Relaxed surfaces of MgO3Rb4 (P-1)

Miller indices refer to the conventional cell with roughly a = 7.5 Å, b = 8.0 Å, c = 8.0 Å, alpha = 119.4°, beta = 49.5°, gamma = 107.3°. A slab's termination, or an adsorbate's site, needn't be the most stable one. Unless it was free, the lattice is the bulk crystal's, which may come from another functional.

A (1-11) slab (4 Mg, 12 O and 16 Rb atoms), relaxed in r2SCAN+rVV10 with the first 10 atoms held:
32
Lattice="6.5003 0 0 -1.6071 7.9644 0 0 0 28.8132" pbc="T T F"
O 1.516 3.774 12.331
Rb 2.516 1.172 12.725
O 5.05 7.045 12.973
Rb -0.577 4.419 13.868
Rb 2.541 6.599 14.193
Rb 6.03 1.268 14.62
Rb 2.648 3.448 14.945
O 3.521 0.822 15.841
Rb -0.445 6.694 16.088
O 0.555 4.093 16.482
Rb 0.568 2.445 8.066
Rb 4.941 6.522 8.655
O -0.55 4.03 9.643
Rb 3.786 1.734 9.767
O 0.915 1.129 10.308
O 3.12 7.266 10.313
Rb 0.732 6.188 10.977
Mg 0.225 2.876 11.123
Rb 3.829 4.779 11.375
Mg 5.992 0.234 11.493
O 5.242 2.012 12.169
O 3.329 5.855 16.645
Mg 2.579 7.633 17.32
Rb 4.742 3.088 17.438
Mg 1.846 4.991 17.69
Rb 1.339 1.679 17.836
O 5.451 0.601 18.5
O 1.156 6.738 18.505
Rb 4.785 6.132 19.046
O 2.621 3.837 19.17
Rb 3.631 1.345 20.158
Rb 1.503 5.422 20.747

A (100) slab (4 Mg, 12 O and 16 Rb atoms), relaxed in r2SCAN+rVV10:
32
Lattice="8.125 0 0 -3.9289 7.0455 0 0 0 25.2934" pbc="T T F"
Rb 4.935 5.079 7.259
Rb 4.175 0.879 8.126
Rb -0.829 2.404 8.329
O 3.623 6.789 8.624
O 1.846 2.081 8.679
Rb 1.555 4.819 8.69
O -1.342 5.864 8.908
Mg 1.261 0.294 9.297
Mg 3.026 7.014 10.543
O 5.685 1.521 10.664
Rb 2.982 2.551 11.026
O 0.704 0.441 11.215
Rb 5.181 4.726 11.319
O 2.373 5.3 11.279
Rb -0.142 6.432 11.403
Rb -0.206 2.867 11.764
Rb 5.687 1.225 13.529
Rb 1.695 4.706 13.89
O -0.82 5.838 14.015
Rb 4.497 6.411 13.975
O 4.778 3.651 14.078
Rb 2.5 1.541 14.267
O -0.203 2.571 14.629
Mg -1.473 4.123 14.751
Mg 4.22 3.798 15.997
O 2.895 5.273 16.385
O 3.635 2.011 16.614
Rb -0.002 6.318 16.603
O -2.07 4.348 16.669
Rb 6.31 1.688 16.964
Rb 1.307 3.213 17.168
Rb 4.743 6.058 18.035

A (01-1) slab (4 Mg, 12 O and 16 Rb atoms), relaxed in r2SCAN+rVV10:
32
Lattice="7.4569 0 0 2.88 7.5974 0 0 0 27.4318" pbc="T T F"
Rb 5.019 1.843 7.973
O 5.279 4.332 8.863
Rb 4.021 6.856 8.908
Rb 7.343 5.991 9.181
Rb 2.586 3.461 9.696
O 2.993 0.625 10.101
O 6.174 1.283 10.269
Mg 5.978 3.366 10.469
Mg 4.431 1.25 11.345
O 7.613 4.164 11.283
O 4.347 3.227 11.616
Rb 0.902 1.524 11.796
Rb 9.281 6.39 12.031
Rb 5.572 6.024 12.274
O 4.631 0.355 13.109
Rb 2.558 3.743 13.609
Rb 5.762 2.882 13.823
O 3.688 6.27 14.323
Rb 2.747 0.601 15.158
Rb 6.495 0.235 15.401
Rb 7.417 5.101 15.636
O 3.972 3.398 15.816
O 8.163 2.461 16.149
Mg 3.888 5.375 16.087
Mg 2.341 3.259 16.963
O 2.145 5.342 17.163
O 5.326 6 17.33
Rb 5.733 3.164 17.736
Rb 0.976 0.633 18.25
Rb 7.178 7.367 18.524
O 3.041 2.292 18.569
Rb 3.3 4.782 19.459

A (1-10) slab (6 Mg, 18 O and 24 Rb atoms), relaxed in r2SCAN+rVV10 with the first 22 atoms held:
48
Lattice="8.0669 0 0 0.7513 9.3172 0 0 0 30.6489" pbc="T T F"
Rb 8.564 9.012 12.25
O 3.998 5.476 12.507
Rb 1.633 2.18 13.127
Rb 1.42 5.437 13.222
O 7.122 2.142 13.842
Rb 6.387 6.98 14.069
Rb 3.307 7.922 14.099
Rb 4.583 3.255 14.313
O 8.663 8.457 14.865
O 4.723 0.217 15.179
Mg 6.685 0.688 15.181
Mg 7.641 3.258 15.468
O 1.536 3.728 15.469
O 6.414 4.805 15.784
Rb 1.677 0.691 16.336
Rb 3.703 5.34 16.55
Rb 0.623 6.283 16.58
O 7.204 1.804 16.807
Rb 5.59 7.825 17.427
Rb 4.626 1.765 17.522
O 3.012 7.787 18.142
Rb 6.513 4.25 18.399
Rb 5.443 4.187 8.432
Rb 5.238 8.372 8.987
O 3.974 5.93 9.589
Rb 2.083 1.692 9.78
Rb 1.354 6.611 9.857
O 4.447 2.806 10.36
Mg 3.423 4.421 10.859
O 1.477 4.027 10.964
O 6.382 7.519 11.202
Mg 4.458 6.92 11.263
O 3.24 8.547 11.366
Rb 6.665 4.092 11.744
Rb 4.758 0.725 12.16
Rb 1.501 3.22 18.489
Rb 8.413 9.171 18.905
O 3.771 4.716 19.283
O 0.629 5.743 19.447
Mg 2.552 6.342 19.386
O 5.534 9.236 19.685
Mg 3.587 8.842 19.79
O 1.812 1.14 20.289
Rb 5.656 6.652 20.792
Rb 4.177 2.253 20.869
O 3.037 7.333 21.06
Rb 1.773 4.89 21.662
Rb 1.567 9.075 22.217

A (110) slab (6 Mg, 18 O and 24 Rb atoms), relaxed in r2SCAN+rVV10:
48
Lattice="8.0669 0 0 -0.9039 8.8234 0 0 0 28.53" pbc="T T F"
Rb 1.709 7.318 7.839
Rb 1.211 2.082 8.091
Rb 4.721 1.554 8.551
O 3.929 6.778 8.849
Rb 6.467 7.059 8.764
O 1.526 4.724 9.04
Mg 3.44 4.98 9.155
O 7.199 1.051 9.394
O 2.232 0.408 10.053
O 4.538 3.755 10.104
Rb 7.181 3.757 10.104
Mg 0.376 0.41 10.798
Rb 4.376 8.415 10.921
Rb 1.515 6.744 11.106
Rb 2.196 3.035 11.38
O 7 7.392 11.529
O 0.077 1.353 12.548
Rb 4.672 5.538 12.49
Rb 5.609 2.266 12.664
Mg 6.665 8.374 13.281
Rb -0.263 5.387 13.473
Rb 2.629 0.645 13.58
O 2.453 4.45 13.824
O 4.703 8.237 13.751
O -0.151 7.744 14.706
O 5.666 3.956 14.779
Rb 0.577 2.725 14.95
Rb 2.565 6.807 15.057
Mg 3.704 3.82 15.249
Rb 5.664 1.104 15.866
O 3.129 2.017 15.982
Rb 5.697 6.655 16.04
O 3.369 4.802 17.001
Rb 1.01 0.335 17.15
Rb 0.787 5.449 17.424
Rb 5.993 3.778 17.609
Mg 2.83 2.96 17.732
Rb 3.188 8.436 18.426
O 5.831 8.439 18.426
O 0.974 2.962 18.477
O 4.073 2.319 19.136
Mg 6.929 7.214 19.375
O 0.776 7.47 19.49
O 6.44 5.416 19.681
Rb 3.902 5.134 19.766
Rb 6.551 1.816 19.979
Rb 1.995 1.288 20.439
Rb 0.593 4.876 20.691

A (010) slab (4 Mg, 12 O and 16 Rb atoms), relaxed in r2SCAN+rVV10 with the first 14 atoms held:
32
Lattice="6.5003 0 0 -2.5217 7.0176 0 0 0 30.4419" pbc="T T F"
O 2.703 3.063 12.513
Mg 1.212 4.411 12.749
Rb 1.927 0.54 12.947
O 1.915 6.268 13.108
O -0.059 3.721 14.131
Rb 4.066 5.037 14.671
Rb 5.309 1.247 15.035
Rb 2.034 2.649 15.407
Rb 0.756 5.876 15.771
O 0.902 0.174 16.311
O 2.907 4.645 17.334
Rb -1.084 3.355 17.495
Mg 3.61 6.502 17.693
O 4.64 0.832 17.929
Rb 2.378 4.564 8.184
Rb -0.453 2.489 8.758
O 3.529 2.807 9.42
Rb 0.886 6.949 10.091
O 0.981 0.985 10.484
O 0.795 4.261 10.6
Mg 2.017 2.695 10.698
Rb 4.03 5.296 11.204
Rb 5.293 2.217 11.958
Rb 2.05 1.679 18.484
Rb 0.791 5.618 19.238
Mg 5.326 1.201 19.744
O 4.027 6.652 19.842
O -0.138 2.911 19.958
Rb 3.936 3.965 20.35
O 3.814 1.089 21.022
Rb 1.296 1.407 21.684
Rb 2.443 6.349 22.258

A (1-11) slab (6 Mg, 18 O and 24 Rb atoms), relaxed in r2SCAN+rVV10 with the first 20 atoms held:
48
Lattice="6.5003 0 0 -1.6071 7.9644 0 0 0 35.056" pbc="T T F"
Rb -0.577 4.419 13.868
Rb 2.541 6.599 14.193
Rb 6.03 1.268 14.62
Rb 2.648 3.448 14.945
O 3.521 0.822 15.841
Rb -0.445 6.694 16.088
O 0.555 4.093 16.482
O 3.317 5.833 16.636
Mg 2.617 7.618 17.329
Rb 4.68 3.012 17.406
Rb 1.37 1.65 17.649
Mg 1.826 5.008 17.727
O 1.125 6.793 18.42
O 5.494 0.568 18.574
Rb 4.887 5.932 18.968
O 2.529 3.84 19.215
Rb 3.402 1.214 20.111
Rb 0.019 3.394 20.436
Rb 1.902 6.027 20.863
Rb 0.126 0.243 21.188
Rb 0.663 2.41 8.086
Rb 4.937 6.39 8.683
Rb 3.842 1.504 9.741
O -0.57 3.909 9.662
O 0.899 1.012 10.295
O 3.157 7.063 10.41
Rb 0.72 6.062 11.011
Mg 0.183 2.743 11.139
Rb 3.783 4.567 11.397
Mg 6.03 0.093 11.539
O 5.205 1.857 12.149
O 1.428 3.632 12.393
Rb 2.516 1.084 12.722
O -1.3 7.012 13.043
O -0.758 5.614 22.013
Rb 3.534 3.578 22.334
O 4.622 1.03 22.663
O 0.845 2.804 22.907
Mg 0.019 4.568 23.517
Rb 2.266 0.094 23.659
Mg 5.866 1.919 23.917
Rb 3.723 6.564 24.045
O 1.285 5.563 24.646
O 5.151 3.649 24.761
Rb 2.208 3.157 25.315
O 0.119 0.752 25.394
Rb -0.495 6.236 26.373
Rb 5.387 2.251 26.97

A (100) slab (6 Mg, 18 O and 24 Rb atoms), relaxed in r2SCAN+rVV10 with the first 18 atoms held:
48
Lattice="8.125 0 0 -3.9289 7.0455 0 0 0 30.9393" pbc="T T F"
Rb -0.217 2.784 11.697
Rb 5.699 1.308 13.596
Rb 1.76 4.799 13.856
Rb -3.544 6.544 13.888
O -0.797 5.979 14.119
O 4.795 3.755 14.188
Rb 2.589 1.734 14.404
O -0.158 2.684 14.521
Mg -1.442 4.215 14.805
Mg 4.28 3.969 16.134
O 2.997 5.5 16.418
Rb 0.25 6.449 16.535
O 3.635 2.205 16.821
O -1.956 4.428 16.751
Rb 6.383 1.64 17.051
Rb 1.079 3.385 17.083
Rb -2.86 6.876 17.343
Rb 3.056 5.4 19.242
Rb 4.837 4.933 7.269
Rb 4.108 0.745 8.111
Rb -0.895 2.293 8.298
O 1.78 1.96 8.647
O 3.537 6.692 8.59
Rb 1.475 4.7 8.653
O -1.42 5.739 8.902
Mg 1.185 0.173 9.264
Mg 2.947 6.904 10.516
O 5.611 1.411 10.685
Rb 2.911 2.409 10.984
O 0.627 0.325 11.175
O 2.305 5.161 11.208
Rb 5.099 4.61 11.325
Rb -0.196 6.338 11.434
Rb 3.034 1.846 19.505
Rb 5.865 3.574 19.615
O 0.533 3.022 19.732
O 6.14 0.813 19.764
Rb -0.072 5.774 19.955
O -2.772 6.772 20.254
Mg -0.109 1.28 20.423
Mg 5.582 0.965 21.675
O 4.259 2.444 22.038
O -0.698 1.492 22.35
Rb 1.364 3.483 22.286
O 1.059 6.224 22.292
Rb 3.734 5.89 22.641
Rb 2.66 0.394 22.828
Rb 6.126 3.25 23.67
